Relaxed point defects in Fe2Co3Ga (P-3m1)

Each is one defect in a periodic cell, named by the atoms that it adds and removes. Nearby atoms may have rearranged, and its site needn't be the most stable one. Unless it was free, the lattice is the bulk crystal's, which may come from another functional.

One Co vacancy (Co41Fe28Ga14, net moment 139.7 μB), relaxed in r2SCAN:
83
Lattice="-2.0053 -10.42 0 10.0266 3.4733 0 -2.0053 3.4733 9.8388" pbc="T T T"
Fe 0.002 -6.944 0.001
Fe 4.016 -6.945 0.004
Fe 6.015 -3.473 0.001
Fe 8.019 -0.006 0.007
Co -0.004 -9.258 0.796
Co 2.011 -5.785 0.772
Co 6.023 -5.79 0.795
Co 0 -2.321 0.773
Co 4.006 -2.312 0.773
Co 8.019 -2.321 0.798
Co 6.014 1.158 0.778
Fe -2.005 -8.105 1.707
Fe 2.013 -8.102 1.665
Fe -0.001 -4.629 1.662
Fe 4.012 -4.633 1.661
Fe 2.007 -1.157 1.653
Fe 6.009 -1.152 1.667
Fe 8.019 2.307 1.665
Co 0.02 -6.935 2.403
Co 4.032 -6.938 2.426
Co 2.006 -3.473 2.412
Co 5.996 -3.461 2.403
Co -0.001 -0.024 2.398
Co 3.991 0.014 2.424
Co 8.018 -0.024 2.427
Ga -2.005 -5.893 3.323
Ga 2.016 -5.786 3.28
Ga 6.107 -5.737 3.32
Ga -0.003 -2.326 3.279
Ga 4.004 -2.308 3.28
Ga 1.914 1.209 3.319
Ga 6.015 1.157 3.286
Co -0.012 -4.645 4.098
Co 4.03 -4.635 4.097
Co 6.032 -1.172 4.102
Co 1.999 -1.141 4.093
Co 3.99 2.309 4.098
Co 8.025 2.336 4.098
Fe -0.026 -6.961 4.911
Fe -2.004 -3.466 4.917
Fe 2.006 -3.473 4.913
Fe 6.042 -3.487 4.911
Fe 0 0.029 4.908
Fe 4.016 -0.005 4.916
Fe 6.008 3.47 4.917
Co 1.99 -5.795 5.731
Co 0.002 -2.298 5.73
Co 4.025 -2.326 5.733
Co 6.015 1.157 5.74
Co -2.005 -5.762 5.757
Co 2.027 1.144 5.753
Co 7.999 4.619 5.753
Ga 0 2.316 6.429
Ga 0.001 -4.62 6.559
Ga 4.002 -4.636 6.558
Ga 2.014 -1.163 6.555
Ga 6.017 -1.154 6.568
Ga 4.011 2.314 6.561
Ga 8.018 2.314 6.56
Co -2.005 -3.467 7.428
Co 2.007 -3.472 7.422
Co 6.029 -3.482 7.41
Co 0.002 0.017 7.406
Co 4.016 -0.004 7.428
Co 1.989 3.468 7.41
Co 6.009 3.469 7.428
Fe -2.006 -5.789 8.185
Fe 0.002 -2.308 8.173
Fe 4.018 -2.32 8.181
Fe 2.003 1.16 8.176
Fe 6.015 1.157 8.187
Fe 4.004 4.629 8.175
Fe 8.022 4.631 8.176
Co -0.001 2.317 9.038
Co 0.001 -4.627 9.064
Co -2.006 -1.158 9.063
Co 2.01 -1.158 9.06
Co 6.017 -1.158 9.084
Co 4.007 2.316 9.066
Co 6.015 5.785 9.063
Fe 0.001 0.003 9.829
Fe -2.003 3.469 9.831
Fe 1.999 3.477 9.837
